Relaxed structures: PtSi on amorphous HfO2

The learned potential PET-MAD made the oxide and the electrode by melting and quenching. DFT then relaxed the atoms toward forces of 0.1 eV/Å.

A periodic stack of oxide and electrode (Hf42O84Pt42Si41), relaxed in r2SCAN:
209
Lattice="10.5 0 0 0 10.5 0 0 0 27.2452" pbc="T T T"
Hf 6.304 4.337 0.119
Hf 1.434 1.711 0.24
Hf 4.846 10.485 0.177
Hf 2.607 5.102 0.314
Hf 10.493 8.947 0.467
Hf 8.011 1.581 0.669
O 9.987 2.558 0.662
O 8.175 5.429 0.671
O 0.578 5.154 1.012
O 6.105 2.481 1.054
O 1.409 10.294 1.093
O 9.142 10.408 1.107
O 9.168 7.759 1.389
O 6.612 0.082 1.703
O 1.217 7.83 1.702
O 6.836 7.613 1.772
O 6.051 4.922 2.064
O 4.16 9.665 2.062
O 1.562 2.431 2.152
O 2.861 5.612 2.189
O 8.181 2.721 2.421
Hf 8.053 9.222 2.4
Hf 10.128 3.333 2.659
Hf 7.786 5.958 2.666
Hf 2.308 9.27 2.675
O 4.41 1.721 3.041
Hf 1.157 6.153 3.016
Hf 6.027 3.153 3.073
O 9.697 5.237 3.064
Hf 5.407 0.009 3.605
O 9.577 9.722 3.741
O 1.83 0.35 3.776
Hf 2.665 2.43 3.831
O 1.373 4.071 3.928
O 1.892 7.853 4.102
O 7.027 9.482 4.141
O 7.339 4.545 4.198
O 4.308 3.882 4.327
O 8.129 7.156 4.318
O 6.523 1.699 4.52
O 9.75 2.439 4.552
O 4.355 9.506 4.923
Hf 0.186 0.508 5.012
O 0.701 5.937 5.299
O 1.592 2.058 5.534
Hf 8.52 8.928 5.507
Hf 7.935 2.351 5.783
O 8.733 0.496 5.909
Hf 0.769 3.973 5.941
Hf 7.635 5.683 5.885
O 5.821 6.536 5.85
Hf 4.582 4.866 6.006
O 0.204 9.212 5.965
Hf 1.486 7.528 6.125
O 3.381 6.784 6.194
O 9.128 4.162 6.334
O 6.339 4.001 6.424
Hf 4.785 8.258 6.416
O 8.93 7.19 6.645
O 2.83 4.073 6.742
O 6.8 9.003 6.781
Si 9.236 3.997 8.09
Si 3.056 9.609 8.249
Si 9.324 7.008 8.273
Si 2.61 3.638 8.395
Si 6.662 9.273 8.457
Pt 8.254 1.908 8.644
Pt 0.537 2.597 8.58
Pt 0.651 5.448 8.611
Pt 0.813 8.404 8.693
Si 6.007 1.023 8.871
Si 9.915 0.229 9.004
Pt 3.791 1.647 8.986
Pt 7.925 5.448 9.212
Pt 4.825 8.087 9.227
Si 5.625 5.878 9.582
Pt 8.628 8.813 9.616
Pt 3.27 5.48 9.714
Pt 1.573 0.273 9.917
Si 4.511 3.468 10.238
Si 1.78 7.188 10.434
Si 7.205 2.096 10.812
Si 3.667 9.621 10.788
Pt 9.178 0.474 11.244
Si 0.765 2.164 11.2
Pt 6.85 7.242 11.216
Pt 6.537 4.327 11.321
Pt 5.381 0.684 11.399
Si 7.13 9.599 11.54
Pt 9.187 3.202 11.577
Si 8.609 5.607 11.668
Pt 10.39 7.083 11.785
Pt 3.945 7.344 11.792
Si 3.219 5.133 12.216
Pt 2.662 1.156 12.31
Pt 1.002 4.492 12.263
Pt 1.704 9.088 12.316
Pt 4.443 3.153 12.595
Si 9.924 9.214 12.645
Pt 5.565 9.134 13.438
Si 8.975 2.041 13.682
Si 2.004 2.973 13.725
Pt 8.466 7.413 13.772
Pt 8.169 10.27 13.82
Si 4.686 0.87 13.854
Si 5.921 4.397 13.935
Pt 8.268 4.467 13.933
Si 10.378 5.861 13.889
Si 4.042 7.415 14.132
Si 1.824 10.481 14.302
Pt 6.61 2.16 14.562
Si 6.65 7.951 15.144
Pt 1.974 8.122 15.066
Pt 0.382 1.748 15.229
Pt 3.772 3.67 15.206
Si 9.913 3.933 15.595
Pt 5.436 5.969 15.581
Pt 3.754 10.382 15.792
Si 3.043 5.835 15.919
Si 9.302 10.356 15.939
Pt 6.709 10.198 16.148
Pt 0.629 5.928 16.171
Si 8.998 7.254 16.191
Si 2.611 1.935 16.306
Si 6.66 2.677 16.881
Pt 7.859 4.933 16.863
Si 2.607 8.546 17.333
Pt 8.999 2.437 17.634
Pt 0.051 8.749 17.551
Si 0.247 0.84 17.658
Pt 6.846 7.676 17.686
Si 5.011 9.244 17.687
Pt 4.75 3.898 17.833
Pt 4.096 6.756 18.002
Si 9.933 4.675 18.142
Pt 5.203 1.06 18.234
Si 2.222 5.23 18.195
Pt 2.416 0.252 18.348
Si 7.562 0.624 18.278
Pt 1.314 2.99 18.329
Si 6.269 5.526 18.508
Si 0.479 6.692 18.775
Si 8.554 8.921 18.816
Si 3.44 2.383 19.173
O 6.834 5.506 20.068
O 0.548 6.751 20.479
O 8.776 8.561 20.546
O 3.121 2.268 20.859
Hf 6.841 7.571 20.893
O 9.346 4.266 21.015
Hf 2.02 0.345 21.118
O 4.925 7.498 21.097
O 7.428 1.936 21.168
O 10.473 10.406 21.277
Hf 7.414 3.988 21.379
O 6.592 9.785 21.386
O 2.099 8.842 21.463
O 4.014 10.479 21.584
O 5.358 3.463 21.726
Hf 0.441 5.062 21.714
Hf 0.131 8.364 21.723
Hf 8.417 0.164 21.861
Hf 5.566 1.262 21.954
Hf 4.069 8.656 22.347
Hf 3.46 3.566 22.441
O 2.513 5.437 22.351
O 7.221 6.331 22.393
O 1.215 3.243 22.52
O 10.209 6.516 22.853
O 9.328 1.48 23.25
O 1.889 0.532 23.264
O 7.716 3.991 23.34
O 8.504 9.269 23.315
O 6.896 0.93 23.487
O 4.303 1.963 23.501
O 0.521 8.761 23.666
Hf 0.548 1.976 23.935
O 5.268 9.193 23.926
O 3.003 7.978 24.016
O 4.807 6.183 24.061
Hf 6.775 5.677 24.244
Hf 2.652 5.91 24.369
O 3.164 3.966 24.459
Hf 7.932 2.442 24.707
Hf 10.044 7.352 24.797
Hf 7.176 9.755 24.801
O 6.957 7.629 24.863
Hf 1.941 9.631 24.895
O 9.877 3.21 25.022
O 6.076 3.702 25.203
O 0.788 5.784 25.283
Hf 4.385 2.588 25.521
O 8.665 5.875 25.495
Hf 4.803 7.782 25.478
O 0.942 0.773 25.677
O 8.176 0.766 25.889
O 5.646 1.013 25.888
O 0.95 8.323 26.058
O 8.955 8.563 26.125
O 3.596 9.387 26.197
O 3.259 6.501 26.271
O 5.962 6.173 26.501
O 1.556 3.538 26.618
O 7.999 3.289 26.65
Hf 9.931 4.438 26.652
O 6.134 8.98 26.681
O 3.405 1.456 27.036
Hf 7.595 7.303 27.046
O 4.25 4.007 27.109

A periodic stack of oxide and electrode (Hf42O84Pt42Si41), relaxed in r2SCAN:
209
Lattice="10.5 0 0 0 10.5 0 0 0 27.2408" pbc="T T T"
O 9.426 0.5 0.145
Hf 2.768 2.193 0.204
O 1.49 6.233 0.259
O 8.463 3.601 0.449
Hf 6.53 3.039 0.606
Hf 5.793 7.287 0.942
Hf 5.177 0.145 1.036
O 1.586 8.706 1.039
O 4.172 8.873 1.041
O 6.786 9.232 1.099
O 9.754 5.649 1.154
O 4.025 6.353 1.227
O 4.611 2.202 1.26
O 9.553 8.408 1.306
Hf 0.155 10.188 1.54
Hf 10.396 3.812 1.62
O 2.394 0.633 1.778
O 7.425 6.411 1.846
O 2.047 3.284 1.866
Hf 0.479 7.06 2.025
Hf 3.792 4.524 2.133
O 0.013 1.756 2.289
O 5.79 4.214 2.252
O 7.125 2.007 2.442
O 8.844 10.285 2.733
Hf 8.01 8.397 2.818
O 4.824 0.189 3.035
O 0.819 5.135 3.041
Hf 3.009 9.357 2.967
O 2.281 7.452 3.13
O 5.9 7.94 3.171
Hf 2.012 1.854 3.447
O 9.007 3.793 3.393
O 0.908 9.645 3.399
Hf 7.297 4.933 3.474
Hf 8.856 1.558 3.638
O 9.534 7.215 3.633
O 3.684 2.954 3.796
Hf 5.612 1.955 3.863
O 3.809 5.455 3.852
O 2.627 0.353 4.628
O 0.642 2.607 4.661
O 6.094 3.878 4.738
O 7.297 6.346 4.785
O 7.792 8.791 4.819
O 7.249 1.228 4.905
Hf 0.394 4.481 4.873
O 3.794 8.656 4.915
Hf 2.767 6.842 5
O 9.656 0.536 5.202
Hf 5.852 7.837 5.231
O 0.88 7.58 5.499
Hf 0.666 9.656 5.48
Hf 4.263 4.216 5.631
O 2.142 4.944 5.639
O 4.766 1.843 5.752
Hf 9.094 7.231 5.766
O 4.612 6.34 5.946
O 9.329 5.093 5.989
O 5.842 9.687 6.241
Hf 4.035 0.144 6.335
Hf 7.909 10.308 6.268
O 9.583 9.037 6.56
O 1.967 10.053 6.955
O 7.479 7.47 7.092
Si 9.027 4.591 7.666
Pt 2.693 2.627 8.018
Si 6.762 4.084 8.336
Pt 4.466 4.796 8.336
Si 1.993 0.434 8.404
Si 8.897 1.295 8.413
Si 1.727 4.72 8.523
Pt 10.371 3.049 8.728
Si 8.064 7.598 8.684
Pt 10.123 6.389 8.764
Pt 2.363 6.982 9.028
Pt 4.208 0.383 9.12
Pt 6.694 1.824 9.228
Si 4.097 8.516 9.523
Pt 8.12 9.825 9.467
Si 4.49 2.795 9.566
Pt 0.291 0.193 9.858
Si 0.586 8.344 9.919
Pt 8.027 5.431 10.197
Si 5.694 5.646 10.23
Pt 6.291 7.881 10.348
Si 8.438 3.032 10.417
Pt 1.8 3.147 10.748
Si 6.151 10.396 10.71
Si 2.295 5.552 10.935
Pt 4.277 4.33 11.509
Si 1.863 0.79 11.658
Si 8.794 10.322 11.709
Pt 0.037 6.423 11.781
Pt 2.566 7.71 11.931
Pt 9.95 1.979 11.951
Pt 4.242 0.442 12.123
Si 4.713 8.621 12.075
Pt 7.057 3.832 12.264
Si 0.426 4.229 12.292
Pt 0.354 9.461 12.368
Si 8.095 6.169 12.465
Pt 7.123 0.956 12.925
Si 4.171 6.228 13.041
Si 5.2 2.626 13.122
Pt 2.797 2.464 13.261
Pt 6.332 7.543 13.365
Si 1.115 7.091 13.878
Si 8.452 2.924 13.997
Pt 9.198 7.604 14.073
Pt 0.302 3.225 14.329
Si 3.833 0.317 14.486
Si 7.231 9.639 14.451
Pt 7.487 5.283 14.714
Si 0.159 9.54 14.697
Pt 2.435 8.875 14.777
Si 2.58 3.927 15.21
Pt 3.084 6.208 15.175
Pt 1.335 0.936 15.251
Si 5.58 6.532 15.412
Pt 4.505 2.378 15.472
Pt 5.201 9.069 15.497
Pt 7.54 1.523 15.771
Si 6.459 3.657 16.055
Pt 8.857 9.311 16.196
Si 9.783 0.992 16.327
Si 0.077 4.44 16.306
Si 9.303 6.719 16.302
Si 2.918 8.044 16.998
Pt 3.369 0.131 17.09
Pt 8.378 4.517 17.346
Pt 1.076 6.365 17.382
Si 2.124 4.126 17.642
Pt 4.549 4.187 17.691
Pt 5.037 7.076 17.674
Si 4.884 1.839 17.848
Si 5.38 9.453 17.821
Si 8.369 2.307 18.076
Pt 0.357 2.618 18.064
Pt 1.182 9.102 18.115
Pt 7.793 7.191 18.206
Pt 6.781 0.689 18.571
Si 6.477 5.193 18.605
Pt 9.53 0.198 18.729
Si 1.723 0.776 18.677
Si 3.175 6.048 18.783
Si 10.02 7.707 18.782
Si 7.743 9.22 19.315
O 2.305 1.082 20.27
O 6.674 4.96 20.306
O 10.042 7.167 20.396
Hf 0.811 2.547 20.825
Hf 7.878 6.652 20.939
O 7.36 8.647 20.91
O 1.388 4.408 21.191
O 5.094 10.331 21.427
O 9.619 2.362 21.661
O 4.308 3.114 21.847
Hf 0.73 6.24 21.83
Hf 3.645 1.04 21.888
Hf 5.921 4.39 22.166
O 9.249 5.704 22.167
O 2.746 6.27 22.399
O 6.565 6.28 22.462
Hf 6.562 9.659 22.538
O 8.63 10.336 22.535
O 1.943 2.245 22.558
O 2.688 9.833 22.912
O 7.504 3.599 23
Hf 2.735 4.11 22.967
O 0.762 7.892 23.104
O 6.516 1.123 23.231
Hf 8.488 1.746 23.165
O 5.033 8.246 23.401
O 7.992 8.14 23.535
Hf 3.023 7.898 23.558
O 4.675 4.877 23.735
O 0.769 5.044 23.694
Hf 9.809 9.16 23.733
Hf 9.024 4.825 23.943
O 4.056 1.195 23.986
O 0.366 0.43 24.281
O 9.603 2.995 24.471
Hf 6.494 7.362 24.604
Hf 2.449 0.256 24.772
O 2.665 3.633 24.949
O 7.393 5.535 24.965
O 8.298 0.922 25.148
Hf 5.76 1.121 25.147
O 6.413 9.583 25.184
O 2.76 6.345 25.252
O 2.671 8.887 25.398
O 9.539 8.908 25.617
O 9.803 5.547 25.716
O 5.699 3.041 25.831
Hf 4.636 4.848 25.754
Hf 1.287 5.003 25.774
Hf 10.132 1.616 25.865
O 4.952 7.04 26.14
O 4.043 0.693 26.476
O 1.484 0.951 26.469
O 7.429 7.548 26.603
Hf 7.993 9.691 26.583
O 0.639 3.301 26.934
Hf 8.231 5.695 27.032
Hf 2.903 7.592 27.043
O 6.638 1.004 27.126
O 3.424 4.159 27.219
O 6.21 5.08 27.202

A periodic stack of oxide and electrode (Hf42O84Pt42Si41), relaxed in r2SCAN:
209
Lattice="10.5 0 0 0 10.5 0 0 0 27.2952" pbc="T T T"
Hf 0.859 3.774 0.128
Hf 7.194 3.78 0.246
Hf 1.174 0.285 0.263
O 7.075 8.702 0.276
O 8.441 0.366 0.351
O 0.503 8.901 0.376
Hf 4.391 5.729 0.632
O 2.852 7.331 0.626
O 6.54 5.507 0.875
O 9.145 7.356 1.002
O 5.359 0.977 1.135
Hf 3.77 2.632 1.134
Hf 0.802 7.118 1.283
Hf 7.257 7.217 1.729
O 1.921 3.05 1.834
O 10.018 3.643 1.812
Hf 4.067 8.944 1.84
O 2.511 10.24 1.759
O 7.329 2.695 1.878
O 5.137 7.241 1.889
Hf 9.172 1.684 1.968
O 0.284 0.536 2.15
O 4.276 4.429 2.146
O 1.015 5.869 2.889
O 7.95 0.421 3.139
Hf 6.081 1.277 3.077
O 4.194 2.155 3.114
O 0.202 8.265 3.055
O 4.997 9.934 3.348
O 7.848 5.8 3.421
O 2.852 8.237 3.413
O 7.25 8.294 3.389
Hf 0.816 3.746 3.485
Hf 1.274 9.892 3.528
O 9.519 2.461 3.92
Hf 4.421 3.961 4.153
O 6.333 3.062 4.304
Hf 10.122 6.785 4.397
O 2.553 4.613 4.45
Hf 8.17 4.034 4.591
O 4.864 5.967 4.586
Hf 2.81 6.659 4.633
O 10.124 10.306 4.727
O 1.355 2.231 4.795
O 10.051 4.798 4.795
Hf 8.019 9.625 4.809
Hf 6.763 6.777 4.959
O 2.652 10.461 5.046
O 6.299 0.572 5.131
Hf 4.603 9.633 5.334
O 8.698 7.751 5.38
O 1.126 7.027 5.538
O 6.244 8.573 5.743
Hf 9.935 1.499 5.833
O 7.303 5.182 5.948
O 4.251 2.912 5.962
O 8.194 2.608 6.129
O 3.503 7.964 6.121
Hf 2.59 1.588 6.256
Hf 6.162 2.137 6.448
O 8.579 0.023 6.687
O 4.49 0.55 6.843
O 0.876 1.519 7.176
Si 2.976 7.9 7.76
Si 8.08 10.355 8.313
Si 4.894 0.196 8.53
Pt 7.54 8.167 8.876
Pt 6.627 1.705 8.96
Pt 3.373 5.92 9.003
Pt 4.844 8.426 9.004
Pt 7.767 5.403 9.052
Pt 2.545 9.879 9.112
Pt 0.96 7.682 9.169
Si 8.628 3.251 9.251
Pt 0.427 3.323 9.736
Pt 5.312 3.973 9.692
Si 5.679 6.319 9.752
Si 3 3.612 9.905
Si 1.217 5.441 9.885
Si 9.306 7.058 9.921
Si 0.353 9.932 9.908
Pt 9.143 0.955 10.093
Pt 3.974 1.511 10.222
Si 6.705 8.923 10.92
Si 2.449 0.208 11.413
Pt 7.404 2.903 11.415
Si 7.469 5.222 11.391
Pt 1.328 6.695 11.849
Pt 4.454 9.386 11.793
Si 9.992 2.697 11.881
Si 7.457 0.41 12.03
Pt 1.944 2.63 12.008
Pt 6.01 6.991 12.104
Pt 0.268 0.372 12.266
Pt 9.017 6.766 12.333
Si 3.572 7.243 12.46
Pt 5.4 1.465 12.694
Si 2.291 4.792 12.778
Si 10.156 8.722 12.997
Pt 2.06 9.002 13.324
Pt 8.818 3.902 13.546
Si 6.044 3.633 13.551
Si 0.077 5.623 13.818
Pt 4.269 5.385 13.912
Si 4.565 10.228 14.008
Pt 8.477 10.162 14.044
Si 1.794 2.186 14.325
Si 6.948 8.315 14.322
Pt 6.998 5.955 14.553
Si 8.499 1.911 14.881
Pt 4.111 2.723 14.904
Si 3.208 7.563 14.976
Pt 9.303 7.558 15.15
Pt 2.703 0.236 15.383
Si 0.686 9.114 15.394
Pt 6.271 0.858 15.551
Pt 0.481 3.793 15.564
Pt 0.015 0.953 15.697
Si 2.829 4.489 15.761
Pt 7.012 3.488 15.913
Si 8.763 5.066 15.93
Pt 1.264 6.391 15.868
Pt 5.157 8.802 15.856
Si 5.608 6.479 16.353
Si 4.23 1.408 16.827
Pt 2.368 8.566 17.196
Si 9.149 7.506 17.541
Si 7.001 10.372 17.535
Pt 3.329 6.008 17.596
Si 1.727 0.349 17.722
Si 9.428 0.747 17.83
Si 0.748 2.98 17.831
Pt 10.054 5.274 17.997
Pt 6.906 8.066 18.22
Si 6.882 3.375 18.29
Si 4.526 8.064 18.261
Pt 0.056 9.19 18.517
Pt 2.861 2.253 18.621
Pt 5.843 5.463 18.648
Si 1.145 6.97 18.622
Pt 5.604 1.41 18.861
Pt 9.083 2.846 18.856
Si 3.848 4.271 19.07
Si 8.089 5.814 19.356
Si 8.446 9.231 19.614
Si 7.797 1.171 19.871
Hf 1.137 4.644 20.374
O 1.22 6.837 20.37
O 3.26 4.77 20.63
O 0.804 0.027 20.931
O 3.893 10.481 20.966
O 8.807 8.497 21.167
Hf 0.503 8.624 21.311
O 1.228 2.891 21.397
O 4.724 7.329 21.433
O 7.685 1.508 21.526
O 9.959 4.663 21.549
Hf 5.002 5.344 21.514
Hf 2.177 1.134 21.591
Hf 5.481 1.273 21.71
O 5.675 3.359 21.77
Hf 8.836 6.379 22.093
Hf 4.232 8.94 22.31
O 6.111 9.898 22.311
O 6.958 5.491 22.418
O 2.139 8.961 22.688
O 0.006 7.304 22.833
Hf 7.487 3.398 22.888
O 1.797 4.881 23.047
O 3.83 1.062 23.071
Hf 0.34 3.533 23.232
Hf 7.922 9.587 23.203
O 9.928 9.737 23.168
O 4.44 5.486 23.488
O 7.601 7.683 23.469
O 1.349 1.654 23.597
O 6.432 1.821 23.607
O 9.159 4.981 23.763
O 9.1 2.386 23.927
O 4.832 8.252 24.235
Hf 6.185 6.365 24.375
Hf 0.697 8.712 24.36
O 6.606 4.229 24.578
Hf 2.752 5.097 24.719
Hf 2.857 1.201 24.833
O 3.554 3.16 24.817
O 2.069 7.064 25.021
Hf 5.459 2.68 25.132
O 7.781 10.131 25.204
O 0.834 4.066 25.274
O 9.819 7.699 25.468
O 2.313 9.752 25.456
O 4.834 0.784 25.581
Hf 9.415 5.647 25.626
Hf 9.019 1.477 25.737
O 7.568 6.256 25.818
Hf 3.606 8.137 25.814
O 10.338 10.35 25.781
O 4.656 6.3 25.958
O 7.081 1.992 26.328
O 8.939 3.84 26.549
Hf 6.247 0.015 26.867
O 2.549 1.684 26.909
Hf 9.034 8.928 26.906
O 5.193 3.545 27.106
O 10.409 1.903 27.243
O 2.791 4.554 27.16
O 4.602 9.234 27.185
O 0.301 5.71 27.265

A periodic stack of oxide and electrode (Hf42O84Pt42Si41), relaxed in r2SCAN:
209
Lattice="10.5 0 0 0 10.5 0 0 0 27.1261" pbc="T T T"
Hf 6.029 1.976 0.032
Hf 8.618 4.722 0.042
Hf 8.934 9.356 0.198
Hf 5.942 6.903 0.274
O 2.324 0.448 0.667
O 10.282 7.89 0.734
O 1.898 5.371 0.896
O 4.79 0.573 1.001
O 7.273 8.559 0.953
O 7.365 0.811 1.163
O 5.175 3.427 1.186
O 7.388 5.806 1.348
O 2.292 8.091 1.281
O 4.793 8.554 1.324
O 9.904 5.11 1.538
O 0.3 2.28 1.619
O 4.453 5.995 1.582
O 2.802 3.15 1.653
O 9.979 10.114 1.817
O 8.221 3.284 1.922
Hf 6.196 9.903 2.243
Hf 9.011 1.434 2.316
Hf 0.969 4.109 2.267
Hf 3.345 1.223 2.475
Hf 0.538 8.46 2.598
Hf 3.829 7.531 2.805
Hf 4.479 4.276 2.948
Hf 8.351 5.115 3.056
O 2.045 10.354 3.201
O 9.74 7.013 3.338
O 4.821 0.3 3.543
O 7.788 10.454 3.48
O 6.321 4.508 3.74
O 2.246 4.758 3.661
O 5.444 8.483 3.74
O 2.098 7.55 3.843
O 3.916 2.66 3.964
O 10.003 4.042 4.002
O 9.951 1.317 4.126
O 4.348 6.131 4.188
O 10.355 9.171 4.557
O 7.849 6.147 4.819
Hf 1.477 10.36 5.111
O 1.755 1.87 5.208
Hf 8.693 0.058 5.284
Hf 2.368 5.887 5.251
Hf 9.486 7.308 5.37
Hf 5.011 9.712 5.365
Hf 10.333 2.788 5.538
Hf 5.955 5.643 5.484
O 3.084 9.569 5.819
O 0.655 6.622 5.942
O 8.383 1.989 5.981
O 3.915 4.705 6.043
O 6.784 10.447 5.983
Hf 3.379 2.766 6.118
O 4.739 1.312 6.23
O 1.417 4.119 6.246
O 5.481 7.67 6.256
O 6.311 3.88 6.54
O 8.788 8.906 6.512
O 0.039 0.548 6.595
Hf 6.606 1.765 6.983
Si 1.113 4.118 7.949
Pt 8.061 6.353 7.92
Si 5.967 7.461 7.869
Si 9.147 4.21 8.014
Si 0.625 0.408 8.184
Si 6.386 4.548 8.167
Si 8.433 8.794 8.203
Pt 2.104 2.143 8.752
Pt 1.86 6.129 9.035
Pt 4.762 2.957 9.065
Si 10.114 6.612 9.058
Pt 7.179 0.037 9.236
Pt 7.517 2.822 9.297
Pt 4.672 5.838 9.295
Pt 0.063 8.979 9.284
Pt 5.034 8.783 9.47
Si 4.752 0.695 9.602
Si 2.923 4.218 9.93
Pt 9.868 1.421 9.984
Si 9.512 3.748 10.316
Pt 2.679 10.202 10.331
Si 3.078 7.686 10.363
Pt 8.806 7.29 10.904
Si 5.79 5.547 11.334
Si 1.227 1.333 11.399
Pt 0.399 5.298 11.357
Si 8.267 0.76 11.485
Pt 5.923 1.462 11.59
Pt 7.004 9.275 11.893
Si 4.575 9.895 11.909
Pt 2.166 3.39 11.996
Pt 8.059 4.825 12.027
Pt 9.956 9.496 11.995
Si 1.718 9.052 12.141
Pt 4.851 7.499 12.169
Pt 2.24 6.811 12.7
Si 10.374 7.223 12.723
Si 6.234 3.611 12.82
Si 4.071 2.462 12.931
Si 7.285 7.057 12.897
Pt 4.223 4.871 13.242
Pt 8.145 2.267 13.348
Si 10.138 4.088 13.262
Pt 0.515 1.848 13.799
Si 6.768 0.367 13.926
Pt 3.236 9.172 13.959
Si 10.14 10.171 14.162
Pt 9.118 6.208 14.387
Pt 4.562 0.988 14.729
Pt 5.639 6.76 14.728
Pt 7.607 8.747 14.677
Si 2.233 0.668 14.827
Si 2.481 5.401 14.955
Pt 6.991 4.161 15.121
Si 5.237 8.989 15.294
Si 2.011 7.765 15.425
Pt 0.326 4.244 15.529
Pt 8.571 0.547 15.726
Si 5.287 2.813 15.949
Si 8.799 2.89 15.863
Pt 10.218 8.505 15.875
Pt 4.288 5.016 16.577
Si 6.571 5.907 16.68
Si 10.229 6.196 16.786
Si 1.021 2.509 16.967
Si 7.462 9.28 17.094
Pt 2.752 0.935 17.194
Pt 5.312 10.371 17.183
Si 0.657 10.189 17.256
Pt 8.219 7.146 17.605
Pt 1.649 7.819 17.818
Si 3.189 3.33 17.909
Pt 8.711 4.318 17.922
Pt 9.685 1.459 18.092
Si 7.356 0.991 18.157
Pt 1.134 4.68 18.215
Pt 5.365 2.321 18.273
Si 3.032 6.013 18.421
Si 3.514 9.237 18.359
Pt 5.668 8.14 18.563
Si 5.345 5.905 18.921
Si 6.756 3.976 19.257
Si 10.276 3.268 19.43
Hf 1.023 10.079 19.907
O 3.125 9.722 20.114
O 0.595 8.162 20.244
O 1.514 1.55 20.621
O 5.203 0.639 20.905
O 3.866 3.483 21.013
O 7.005 3.744 20.962
Hf 4.988 9.05 20.986
O 10.154 3.353 21.093
O 8.825 5.949 21.156
O 7.046 9 21.201
Hf 3.425 1.601 21.26
O 10.274 10.402 21.433
O 8.297 1.48 21.641
O 5.221 7.007 21.619
Hf 3.898 5.341 21.678
O 2.069 5.902 21.798
Hf 0.364 6.965 21.79
Hf 7.272 7.104 21.877
Hf 6.404 1.916 22.048
Hf 8.611 4.232 22.249
Hf 0.278 1.714 22.375
Hf 8.511 10.022 22.376
O 9.109 7.976 22.655
O 2.25 0.647 22.815
O 4.474 1.936 23.045
O 1.217 8.22 23.089
O 4.253 9.177 23.053
O 6.753 0.254 23.166
O 4.644 4.882 23.443
O 7.407 5.585 23.353
O 10.123 5.606 23.447
O 1.691 3.035 23.483
O 9.649 3.065 23.614
O 7.099 3.043 23.66
O 9.509 0.561 23.821
O 6.965 8.096 23.831
Hf 2.373 9.443 23.981
Hf 3.116 1.909 24.538
Hf 5.742 9.601 24.512
Hf 8.738 6.976 24.559
Hf 0.65 4.322 24.739
Hf 6.046 4.577 24.735
Hf 8.524 1.857 25.026
O 1.516 0.585 25.177
O 3.968 0.04 25.288
O 2.127 5.476 25.53
O 9.162 8.579 25.539
O 6.794 0.707 25.653
O 4.643 2.905 25.714
O 2.269 8.39 25.814
O 7.394 6.03 25.901
O 10.02 5.883 25.997
O 2.083 2.979 26.11
O 9.955 3.226 26.092
O 5.236 8.378 26.071
O 7.336 3.333 26.263
O 4.946 5.476 26.257
O 9.466 0.762 26.581
Hf 1.259 6.882 26.835
Hf 0.856 1.492 26.87
Hf 3.445 4.299 27.019
Hf 3.527 9.434 27.071
